Relaxed structures from a DFT study of the reaction GeCl2(g) + H* → GeHCl2* (insertion in a surface bond) at a surface Si atom on H-covered Si(001)-2×1

They can include metastable forms, forms that only their symmetry keeps from distorting, and reference structures, such as a clean host or a free molecule. Many lattices were held, and may come from another functional. Learned potentials proposed many of the starting structures, and made any amorphous part.

A slab (2 Cl, 1 Ge, 48 H and 112 Si atoms), relaxed in r2SCAN+rVV10 with the first 64 atoms held:
163
Lattice="15.3748 0 0 0 15.3748 0 0 0 25" pbc="T T F"
H 1.922 0.789 6
H 5.766 0.789 6
H 9.609 0.789 6
H 13.453 0.789 6
H 1.922 3.055 6
H 5.766 3.055 6
H 9.609 3.055 6
H 13.453 3.055 6
H 1.922 4.633 6
H 5.766 4.633 6
H 9.609 4.633 6
H 13.453 4.633 6
H 1.922 6.899 6
H 5.766 6.899 6
H 9.609 6.899 6
H 13.453 6.899 6
H 1.922 8.476 6
H 5.766 8.476 6
H 9.609 8.476 6
H 13.453 8.476 6
H 1.922 10.742 6
H 5.766 10.742 6
H 9.609 10.742 6
H 13.453 10.742 6
H 1.922 12.32 6
H 5.766 12.32 6
H 9.609 12.32 6
H 13.453 12.32 6
H 1.922 14.586 6
H 5.766 14.586 6
H 9.609 14.586 6
H 13.453 14.586 6
Si 1.922 1.922 6.968
Si 5.766 1.922 6.968
Si 9.609 1.922 6.968
Si 13.453 1.922 6.968
Si 1.922 5.766 6.968
Si 5.766 5.766 6.968
Si 9.609 5.766 6.968
Si 13.453 5.766 6.968
Si 1.922 9.609 6.968
Si 5.766 9.609 6.968
Si 9.609 9.609 6.968
Si 13.453 9.609 6.968
Si 1.922 13.453 6.968
Si 5.766 13.453 6.968
Si 9.609 13.453 6.968
Si 13.453 13.453 6.968
Si 0 1.922 8.327
Si 3.844 1.922 8.327
Si 7.687 1.922 8.327
Si 11.531 1.922 8.327
Si 0 5.766 8.327
Si 3.844 5.766 8.327
Si 7.687 5.766 8.327
Si 11.531 5.766 8.327
Si 0 9.609 8.327
Si 3.844 9.609 8.327
Si 7.687 9.609 8.327
Si 11.531 9.609 8.327
Si 0 13.453 8.327
Si 3.844 13.453 8.327
Si 7.687 13.453 8.327
Si 11.531 13.453 8.327
Si 3.879 0 9.682
Si 7.654 0 9.683
Si 11.565 0 9.68
Si 15.345 0 9.679
Si 3.878 3.844 9.684
Si 7.65 3.845 9.685
Si 11.561 3.843 9.68
Si 15.346 3.843 9.678
Si 3.878 7.687 9.686
Si 7.65 7.687 9.687
Si 11.56 7.687 9.682
Si 15.346 7.687 9.681
Si 3.878 11.531 9.684
Si 7.65 11.53 9.685
Si 11.561 11.531 9.68
Si 15.346 11.532 9.678
Si 1.924 0 10.952
Si 9.611 0 10.95
Si 1.924 3.845 10.954
Si 9.606 3.843 10.954
Si 1.924 7.687 10.958
Si 9.605 7.687 10.959
Si 1.924 11.53 10.954
Si 9.606 11.531 10.954
Si 5.767 0 11.127
Si 13.456 0 11.114
Si 5.763 3.849 11.133
Si 13.454 3.835 11.108
Si 5.765 7.687 11.136
Si 13.454 7.687 11.112
Si 5.763 11.526 11.133
Si 13.454 11.54 11.108
Si 1.925 1.922 12.265
Si 9.613 1.92 12.265
Si 1.928 5.764 12.271
Si 9.606 5.764 12.275
Si 1.928 9.611 12.271
Si 9.605 9.61 12.275
Si 1.925 13.454 12.265
Si 9.613 13.454 12.265
Si 5.765 1.923 12.529
Si 13.459 1.919 12.514
Si 5.752 5.769 12.547
Si 13.46 5.755 12.496
Si 5.752 9.606 12.547
Si 13.46 9.62 12.496
Si 5.765 13.452 12.529
Si 13.459 13.457 12.514
Si 11.442 5.749 13.739
Si 0.099 5.758 13.742
Si 0.099 9.617 13.741
Si 11.442 9.626 13.739
Si 0.111 1.92 13.754
Si 3.731 1.924 13.764
Si 7.803 1.92 13.76
Si 11.431 1.917 13.751
Si 7.789 5.739 13.784
Si 3.721 5.772 13.793
Si 3.721 9.604 13.791
Si 7.788 9.636 13.784
Si 0.111 13.455 13.754
Si 3.731 13.452 13.764
Si 7.803 13.455 13.76
Si 11.431 13.458 13.751
Si 8.496 7.687 14.883
Si 10.888 7.687 14.942
Si 0.716 0 14.975
Si 3.123 0 14.979
Si 8.413 0 14.978
Si 10.82 0 14.974
Si 0.707 3.843 14.971
Si 3.113 3.839 14.989
Si 8.43 3.824 14.996
Si 10.833 3.837 14.971
Si 0.67 7.688 14.95
Si 3.065 7.689 14.998
Si 0.707 11.532 14.971
Si 3.113 11.536 14.988
Si 10.833 11.538 14.971
Si 8.43 11.551 14.996
H 0.12 7.687 16.338
H 0.178 0 16.367
H 3.654 0 16.374
H 7.882 0 16.373
H 11.358 0 16.366
H 0.162 3.843 16.36
H 3.625 3.815 16.388
H 7.923 3.801 16.396
H 11.377 3.843 16.361
H 3.493 7.69 16.416
H 8.114 7.686 16.389
H 11.362 7.687 16.357
H 0.162 11.531 16.36
H 11.377 11.532 16.362
H 3.625 11.56 16.388
H 7.924 11.574 16.396
Cl 5.777 5.975 16.965
Cl 5.784 9.404 16.969
Ge 6.895 7.686 17.855

A slab (2 Cl, 1 Ge, 48 H and 112 Si atoms), relaxed in r2SCAN+rVV10 with the first 64 atoms held:
163
Lattice="15.3748 0 0 0 15.3748 0 0 0 25" pbc="T T F"
H 1.922 0.789 6
H 5.766 0.789 6
H 9.609 0.789 6
H 13.453 0.789 6
H 1.922 3.055 6
H 5.766 3.055 6
H 9.609 3.055 6
H 13.453 3.055 6
H 1.922 4.633 6
H 5.766 4.633 6
H 9.609 4.633 6
H 13.453 4.633 6
H 1.922 6.899 6
H 5.766 6.899 6
H 9.609 6.899 6
H 13.453 6.899 6
H 1.922 8.476 6
H 5.766 8.476 6
H 9.609 8.476 6
H 13.453 8.476 6
H 1.922 10.742 6
H 5.766 10.742 6
H 9.609 10.742 6
H 13.453 10.742 6
H 1.922 12.32 6
H 5.766 12.32 6
H 9.609 12.32 6
H 13.453 12.32 6
H 1.922 14.586 6
H 5.766 14.586 6
H 9.609 14.586 6
H 13.453 14.586 6
Si 1.922 1.922 6.968
Si 5.766 1.922 6.968
Si 9.609 1.922 6.968
Si 13.453 1.922 6.968
Si 1.922 5.766 6.968
Si 5.766 5.766 6.968
Si 9.609 5.766 6.968
Si 13.453 5.766 6.968
Si 1.922 9.609 6.968
Si 5.766 9.609 6.968
Si 9.609 9.609 6.968
Si 13.453 9.609 6.968
Si 1.922 13.453 6.968
Si 5.766 13.453 6.968
Si 9.609 13.453 6.968
Si 13.453 13.453 6.968
Si 0 1.922 8.327
Si 3.844 1.922 8.327
Si 7.687 1.922 8.327
Si 11.531 1.922 8.327
Si 0 5.766 8.327
Si 3.844 5.766 8.327
Si 7.687 5.766 8.327
Si 11.531 5.766 8.327
Si 0 9.609 8.327
Si 3.844 9.609 8.327
Si 7.687 9.609 8.327
Si 11.531 9.609 8.327
Si 0 13.453 8.327
Si 3.844 13.453 8.327
Si 7.687 13.453 8.327
Si 11.531 13.453 8.327
Si 3.875 0 9.68
Si 7.655 0 9.681
Si 11.568 0 9.679
Si 15.342 0 9.683
Si 3.876 3.844 9.682
Si 7.654 3.844 9.681
Si 11.566 3.844 9.681
Si 15.343 3.843 9.681
Si 3.877 7.687 9.684
Si 7.656 7.687 9.684
Si 11.562 7.687 9.686
Si 15.34 7.687 9.683
Si 3.876 11.53 9.682
Si 7.654 11.531 9.682
Si 11.565 11.53 9.682
Si 15.343 11.532 9.681
Si 9.614 -0.002 10.946
Si 1.922 0 10.954
Si 1.922 3.844 10.954
Si 9.61 3.841 10.95
Si 1.921 7.688 10.954
Si 9.607 7.687 10.964
Si 1.922 11.532 10.954
Si 9.609 11.531 10.952
Si 5.763 -0.001 11.117
Si 13.454 0 11.123
Si 5.766 3.843 11.122
Si 13.455 3.841 11.12
Si 5.767 7.687 11.125
Si 13.451 7.687 11.126
Si 5.766 11.531 11.123
Si 13.455 11.533 11.12
Si 1.922 1.922 12.268
Si 9.615 1.918 12.259
Si 1.92 5.766 12.268
Si 9.612 5.758 12.273
Si 1.92 9.61 12.268
Si 9.609 9.613 12.276
Si 1.922 13.453 12.269
Si 9.615 13.455 12.261
Si 5.764 1.919 12.518
Si 13.453 1.921 12.524
Si 5.763 5.765 12.526
Si 13.455 5.76 12.522
Si 5.762 9.608 12.527
Si 13.454 9.614 12.522
Si 5.764 13.454 12.519
Si 13.452 13.453 12.525
Si 7.8 1.915 13.741
Si 7.8 13.457 13.743
Si 0.111 1.922 13.761
Si 3.735 1.921 13.76
Si 11.42 1.922 13.76
Si 7.794 5.738 13.767
Si 11.426 5.75 13.764
Si 0.11 5.764 13.763
Si 3.731 5.765 13.762
Si 0.11 9.611 13.763
Si 3.731 9.61 13.763
Si 7.792 9.631 13.775
Si 11.425 9.623 13.763
Si 0.11 13.453 13.761
Si 3.735 13.454 13.76
Si 11.42 13.451 13.762
Si 8.444 7.682 14.93
Si 0.719 0 14.979
Si 3.127 0 14.979
Si 8.403 -0.001 14.968
Si 10.81 -0.001 14.976
Si 0.719 3.842 14.98
Si 3.127 3.842 14.98
Si 8.401 3.815 14.987
Si 10.809 3.834 14.994
Si 0.715 7.687 14.98
Si 3.123 7.688 14.979
Si 10.848 7.687 14.964
Si 0.719 11.532 14.981
Si 3.126 11.533 14.98
Si 10.809 11.537 14.995
Si 8.401 11.556 14.991
H 0.185 0.001 16.373
H 3.661 0.001 16.372
H 7.862 0 16.358
H 11.341 0.001 16.37
H 0.185 3.843 16.374
H 3.663 3.845 16.373
H 7.827 3.771 16.359
H 11.352 3.827 16.383
H 0.183 7.687 16.374
H 3.658 7.689 16.374
H 11.345 7.69 16.368
H 0.185 11.532 16.374
H 3.662 11.531 16.373
H 11.35 11.542 16.384
H 7.832 11.601 16.365
Ge 7.941 7.639 17.251
H 6.53 7.572 17.84
Cl 9.004 5.947 18.099
Cl 8.865 9.384 18.146

A slab (2 Cl, 1 Ge, 48 H and 112 Si atoms), relaxed in r2SCAN+rVV10 with the first 64 atoms held:
163
Lattice="15.3748 0 0 0 15.3748 0 0 0 25" pbc="T T F"
H 1.922 0.789 6
H 5.766 0.789 6
H 9.609 0.789 6
H 13.453 0.789 6
H 1.922 3.055 6
H 5.766 3.055 6
H 9.609 3.055 6
H 13.453 3.055 6
H 1.922 4.633 6
H 5.766 4.633 6
H 9.609 4.633 6
H 13.453 4.633 6
H 1.922 6.899 6
H 5.766 6.899 6
H 9.609 6.899 6
H 13.453 6.899 6
H 1.922 8.476 6
H 5.766 8.476 6
H 9.609 8.476 6
H 13.453 8.476 6
H 1.922 10.742 6
H 5.766 10.742 6
H 9.609 10.742 6
H 13.453 10.742 6
H 1.922 12.32 6
H 5.766 12.32 6
H 9.609 12.32 6
H 13.453 12.32 6
H 1.922 14.586 6
H 5.766 14.586 6
H 9.609 14.586 6
H 13.453 14.586 6
Si 1.922 1.922 6.968
Si 5.766 1.922 6.968
Si 9.609 1.922 6.968
Si 13.453 1.922 6.968
Si 1.922 5.766 6.968
Si 5.766 5.766 6.968
Si 9.609 5.766 6.968
Si 13.453 5.766 6.968
Si 1.922 9.609 6.968
Si 5.766 9.609 6.968
Si 9.609 9.609 6.968
Si 13.453 9.609 6.968
Si 1.922 13.453 6.968
Si 5.766 13.453 6.968
Si 9.609 13.453 6.968
Si 13.453 13.453 6.968
Si 0 1.922 8.327
Si 3.844 1.922 8.327
Si 7.687 1.922 8.327
Si 11.531 1.922 8.327
Si 0 5.766 8.327
Si 3.844 5.766 8.327
Si 7.687 5.766 8.327
Si 11.531 5.766 8.327
Si 0 9.609 8.327
Si 3.844 9.609 8.327
Si 7.687 9.609 8.327
Si 11.531 9.609 8.327
Si 0 13.453 8.327
Si 3.844 13.453 8.327
Si 7.687 13.453 8.327
Si 11.531 13.453 8.327
Si 3.879 0 9.682
Si 7.654 0 9.683
Si 11.565 0 9.68
Si 15.345 0 9.679
Si 3.878 3.844 9.684
Si 7.649 3.845 9.685
Si 11.561 3.843 9.68
Si 15.347 3.842 9.678
Si 3.878 7.687 9.686
Si 7.65 7.687 9.686
Si 11.561 7.687 9.682
Si 15.347 7.687 9.681
Si 3.878 11.531 9.684
Si 7.649 11.53 9.685
Si 11.561 11.531 9.68
Si 15.347 11.532 9.678
Si 9.611 0 10.95
Si 1.924 0 10.952
Si 1.924 3.844 10.954
Si 9.606 3.843 10.953
Si 1.924 7.687 10.959
Si 9.605 7.687 10.958
Si 1.924 11.53 10.954
Si 9.606 11.532 10.953
Si 5.767 0 11.127
Si 13.456 0 11.114
Si 5.763 3.849 11.133
Si 13.454 3.835 11.108
Si 5.765 7.687 11.136
Si 13.455 7.687 11.112
Si 5.763 11.526 11.134
Si 13.455 11.54 11.108
Si 1.925 1.921 12.265
Si 9.613 1.92 12.265
Si 1.928 5.763 12.271
Si 9.606 5.764 12.273
Si 1.929 9.611 12.271
Si 9.606 9.611 12.273
Si 1.925 13.453 12.265
Si 9.613 13.455 12.265
Si 5.765 1.923 12.53
Si 13.459 1.918 12.513
Si 5.751 5.769 12.547
Si 13.461 5.755 12.496
Si 5.751 9.606 12.546
Si 13.461 9.62 12.496
Si 5.765 13.452 12.53
Si 13.459 13.456 12.513
Si 11.443 5.748 13.737
Si 0.1 5.757 13.742
Si 0.1 9.617 13.741
Si 11.443 9.627 13.737
Si 0.111 1.919 13.755
Si 3.73 1.923 13.765
Si 7.803 1.919 13.76
Si 11.431 1.917 13.75
Si 7.789 5.738 13.782
Si 3.721 5.772 13.793
Si 3.721 9.603 13.793
Si 7.789 9.637 13.781
Si 0.111 13.454 13.754
Si 3.731 13.451 13.765
Si 7.803 13.455 13.76
Si 11.431 13.458 13.75
Si 8.497 7.688 14.879
Si 10.888 7.688 14.939
Si 0.716 -0.001 14.975
Si 3.123 0 14.979
Si 8.414 0 14.979
Si 10.821 0 14.974
Si 0.707 3.842 14.971
Si 3.113 3.838 14.989
Si 8.43 3.824 14.996
Si 10.834 3.837 14.97
Si 0.669 7.687 14.95
Si 3.065 7.687 14.999
Si 0.707 11.531 14.971
Si 3.113 11.536 14.989
Si 10.834 11.538 14.97
Si 8.43 11.551 14.996
H 0.12 7.687 16.339
H 0.177 -0.001 16.367
H 3.654 0 16.374
H 7.883 0 16.373
H 11.359 0 16.366
H 0.162 3.843 16.361
H 3.626 3.815 16.388
H 7.924 3.801 16.395
H 11.377 3.844 16.36
H 3.493 7.687 16.417
H 8.115 7.689 16.386
H 11.362 7.688 16.355
H 0.161 11.53 16.36
H 11.377 11.532 16.361
H 3.625 11.56 16.389
H 7.924 11.572 16.395
Cl 5.79 5.975 16.988
Cl 5.785 9.402 16.982
Ge 6.914 7.692 17.86

A slab (2 Cl, 1 Ge, 48 H and 112 Si atoms), relaxed in r2SCAN+rVV10 with the first 64 atoms held:
163
Lattice="15.3748 0 0 0 15.3748 0 0 0 25" pbc="T T F"
H 1.922 0.789 6
H 5.766 0.789 6
H 9.609 0.789 6
H 13.453 0.789 6
H 1.922 3.055 6
H 5.766 3.055 6
H 9.609 3.055 6
H 13.453 3.055 6
H 1.922 4.633 6
H 5.766 4.633 6
H 9.609 4.633 6
H 13.453 4.633 6
H 1.922 6.899 6
H 5.766 6.899 6
H 9.609 6.899 6
H 13.453 6.899 6
H 1.922 8.476 6
H 5.766 8.476 6
H 9.609 8.476 6
H 13.453 8.476 6
H 1.922 10.742 6
H 5.766 10.742 6
H 9.609 10.742 6
H 13.453 10.742 6
H 1.922 12.32 6
H 5.766 12.32 6
H 9.609 12.32 6
H 13.453 12.32 6
H 1.922 14.586 6
H 5.766 14.586 6
H 9.609 14.586 6
H 13.453 14.586 6
Si 1.922 1.922 6.968
Si 5.766 1.922 6.968
Si 9.609 1.922 6.968
Si 13.453 1.922 6.968
Si 1.922 5.766 6.968
Si 5.766 5.766 6.968
Si 9.609 5.766 6.968
Si 13.453 5.766 6.968
Si 1.922 9.609 6.968
Si 5.766 9.609 6.968
Si 9.609 9.609 6.968
Si 13.453 9.609 6.968
Si 1.922 13.453 6.968
Si 5.766 13.453 6.968
Si 9.609 13.453 6.968
Si 13.453 13.453 6.968
Si 0 1.922 8.327
Si 3.844 1.922 8.327
Si 7.687 1.922 8.327
Si 11.531 1.922 8.327
Si 0 5.766 8.327
Si 3.844 5.766 8.327
Si 7.687 5.766 8.327
Si 11.531 5.766 8.327
Si 0 9.609 8.327
Si 3.844 9.609 8.327
Si 7.687 9.609 8.327
Si 11.531 9.609 8.327
Si 0 13.453 8.327
Si 3.844 13.453 8.327
Si 7.687 13.453 8.327
Si 11.531 13.453 8.327
Si 3.876 0 9.682
Si 7.656 0 9.682
Si 11.566 0 9.681
Si 15.342 0 9.682
Si 3.875 3.844 9.681
Si 7.654 3.844 9.681
Si 11.565 3.844 9.682
Si 15.342 3.844 9.682
Si 3.876 7.687 9.682
Si 7.656 7.687 9.683
Si 11.564 7.687 9.684
Si 15.341 7.687 9.683
Si 3.875 11.531 9.681
Si 7.655 11.531 9.682
Si 11.565 11.531 9.682
Si 15.342 11.531 9.682
Si 1.922 0 10.953
Si 9.611 0 10.952
Si 1.921 3.843 10.954
Si 9.609 3.84 10.951
Si 1.921 7.687 10.954
Si 9.61 7.687 10.958
Si 1.921 11.532 10.954
Si 9.61 11.533 10.953
Si 5.766 0 11.12
Si 13.453 0.001 11.123
Si 5.765 3.84 11.12
Si 13.454 3.843 11.122
Si 5.766 7.688 11.121
Si 13.452 7.688 11.126
Si 5.764 11.533 11.12
Si 13.454 11.533 11.122
Si 1.922 1.922 12.268
Si 9.612 1.92 12.267
Si 1.92 5.765 12.268
Si 9.617 5.761 12.268
Si 1.92 9.61 12.267
Si 9.617 9.612 12.271
Si 1.922 13.454 12.268
Si 9.612 13.454 12.266
Si 5.767 1.92 12.522
Si 13.452 1.922 12.525
Si 5.759 5.764 12.519
Si 13.454 5.763 12.524
Si 5.76 9.611 12.519
Si 13.453 9.612 12.525
Si 5.766 13.454 12.522
Si 13.452 13.453 12.524
Si 0.11 1.922 13.761
Si 3.735 1.921 13.759
Si 7.8 1.92 13.756
Si 11.42 1.924 13.763
Si 7.791 5.738 13.754
Si 0.11 5.765 13.764
Si 3.732 5.764 13.761
Si 11.425 5.757 13.765
Si 0.111 9.61 13.763
Si 3.732 9.611 13.761
Si 7.792 9.634 13.756
Si 11.425 9.616 13.769
Si 0.11 13.454 13.761
Si 3.735 13.454 13.76
Si 7.799 13.452 13.755
Si 11.42 13.45 13.762
Si 8.447 7.685 14.892
Si 0.719 0 14.979
Si 3.127 0 14.978
Si 10.813 -0.001 14.978
Si 0.718 3.843 14.98
Si 3.126 3.842 14.978
Si 8.407 3.83 14.993
Si 10.815 3.84 14.994
Si 0.718 7.688 14.981
Si 3.126 7.687 14.977
Si 10.851 7.685 14.987
Si 0.718 11.532 14.98
Si 3.125 11.533 14.978
Si 8.406 11.544 14.993
Si 10.814 11.535 14.996
Si 8.405 15.373 14.976
H 7.814 7.682 16.305
H 0.185 0 16.373
H 3.661 0.002 16.372
H 11.345 -0.001 16.372
H 0.186 3.843 16.374
H 3.662 3.844 16.371
H 7.844 3.819 16.372
H 11.359 3.83 16.382
H 0.186 7.688 16.375
H 3.664 7.688 16.37
H 11.383 7.679 16.373
H 0.185 11.531 16.374
H 3.661 11.531 16.371
H 11.361 11.55 16.382
H 7.841 11.557 16.371
H 7.869 15.372 16.368
Cl 9.497 5.983 18.139
Cl 9.528 9.386 18.108
Ge 8.085 7.698 18.234

A slab (2 Cl, 1 Ge, 48 H and 112 Si atoms), relaxed in r2SCAN+rVV10 with the first 64 atoms held:
163
Lattice="15.3748 0 0 0 15.3748 0 0 0 25" pbc="T T F"
H 1.922 0.789 6
H 5.766 0.789 6
H 9.609 0.789 6
H 13.453 0.789 6
H 1.922 3.055 6
H 5.766 3.055 6
H 9.609 3.055 6
H 13.453 3.055 6
H 1.922 4.633 6
H 5.766 4.633 6
H 9.609 4.633 6
H 13.453 4.633 6
H 1.922 6.899 6
H 5.766 6.899 6
H 9.609 6.899 6
H 13.453 6.899 6
H 1.922 8.476 6
H 5.766 8.476 6
H 9.609 8.476 6
H 13.453 8.476 6
H 1.922 10.742 6
H 5.766 10.742 6
H 9.609 10.742 6
H 13.453 10.742 6
H 1.922 12.32 6
H 5.766 12.32 6
H 9.609 12.32 6
H 13.453 12.32 6
H 1.922 14.586 6
H 5.766 14.586 6
H 9.609 14.586 6
H 13.453 14.586 6
Si 1.922 1.922 6.968
Si 5.766 1.922 6.968
Si 9.609 1.922 6.968
Si 13.453 1.922 6.968
Si 1.922 5.766 6.968
Si 5.766 5.766 6.968
Si 9.609 5.766 6.968
Si 13.453 5.766 6.968
Si 1.922 9.609 6.968
Si 5.766 9.609 6.968
Si 9.609 9.609 6.968
Si 13.453 9.609 6.968
Si 1.922 13.453 6.968
Si 5.766 13.453 6.968
Si 9.609 13.453 6.968
Si 13.453 13.453 6.968
Si 0 1.922 8.327
Si 3.844 1.922 8.327
Si 7.687 1.922 8.327
Si 11.531 1.922 8.327
Si 0 5.766 8.327
Si 3.844 5.766 8.327
Si 7.687 5.766 8.327
Si 11.531 5.766 8.327
Si 0 9.609 8.327
Si 3.844 9.609 8.327
Si 7.687 9.609 8.327
Si 11.531 9.609 8.327
Si 0 13.453 8.327
Si 3.844 13.453 8.327
Si 7.687 13.453 8.327
Si 11.531 13.453 8.327
Si 3.873 0 9.679
Si 7.653 0 9.679
Si 11.565 0 9.682
Si 15.34 0 9.682
Si 3.872 3.842 9.678
Si 7.657 3.844 9.68
Si 11.569 3.845 9.685
Si 15.34 3.844 9.684
Si 3.872 7.687 9.681
Si 7.658 7.688 9.682
Si 11.568 7.687 9.687
Si 15.34 7.687 9.686
Si 3.872 11.532 9.678
Si 7.657 11.531 9.68
Si 11.569 11.53 9.685
Si 15.34 11.531 9.684
Si 9.607 0 10.949
Si 1.92 0 10.952
Si 1.92 3.845 10.954
Si 9.613 3.843 10.954
Si 1.92 7.687 10.959
Si 9.613 7.687 10.959
Si 1.92 11.53 10.954
Si 9.613 11.532 10.954
Si 5.762 -0.001 11.114
Si 13.452 0 11.127
Si 5.764 3.835 11.107
Si 13.455 3.849 11.134
Si 5.764 7.688 11.111
Si 13.453 7.687 11.137
Si 5.764 11.54 11.107
Si 13.455 11.526 11.134
Si 1.919 1.921 12.265
Si 9.606 1.92 12.265
Si 1.915 5.763 12.271
Si 9.613 5.764 12.275
Si 1.915 9.611 12.271
Si 9.613 9.61 12.275
Si 1.919 13.453 12.265
Si 9.606 13.455 12.265
Si 5.759 1.918 12.513
Si 13.454 1.923 12.53
Si 5.758 5.755 12.495
Si 13.467 5.769 12.549
Si 5.758 9.62 12.496
Si 13.467 9.605 12.548
Si 5.759 13.456 12.513
Si 13.454 13.452 12.53
Si 7.787 1.916 13.749
Si 7.775 5.749 13.737
Si 3.745 5.757 13.74
Si 3.744 9.617 13.741
Si 7.775 9.626 13.738
Si 7.788 13.458 13.75
Si 0.114 1.923 13.765
Si 3.734 1.92 13.754
Si 11.415 1.92 13.76
Si 11.429 5.739 13.786
Si 0.123 5.772 13.795
Si 0.123 9.602 13.793
Si 11.429 9.635 13.785
Si 0.114 13.451 13.765
Si 3.733 13.454 13.755
Si 11.415 13.455 13.76
Si 3.175 7.687 14.949
Si 8.329 7.688 14.94
Si 10.721 7.687 14.884
Si 0.721 0 14.979
Si 3.129 0 14.975
Si 8.397 0 14.973
Si 10.804 0 14.978
Si 0.731 3.838 14.99
Si 3.137 3.843 14.97
Si 8.382 3.837 14.969
Si 10.785 3.823 14.996
Si 0.781 7.688 15
Si 0.73 11.535 14.99
Si 3.136 11.531 14.971
Si 8.385 11.538 14.971
Si 10.789 11.551 14.997
H 3.726 7.688 16.337
H 0.191 -0.001 16.374
H 3.667 0 16.367
H 7.859 0 16.365
H 11.335 0 16.373
H 0.222 3.812 16.39
H 3.683 3.844 16.36
H 7.838 3.842 16.359
H 11.288 3.798 16.397
H 0.354 7.69 16.419
H 7.854 7.687 16.355
H 11.093 7.686 16.394
H 3.682 11.53 16.361
H 7.841 11.532 16.361
H 0.217 11.557 16.389
H 11.295 11.575 16.396
Cl 13.425 5.96 16.959
Cl 13.425 9.386 17.013
Ge 12.298 7.66 17.861
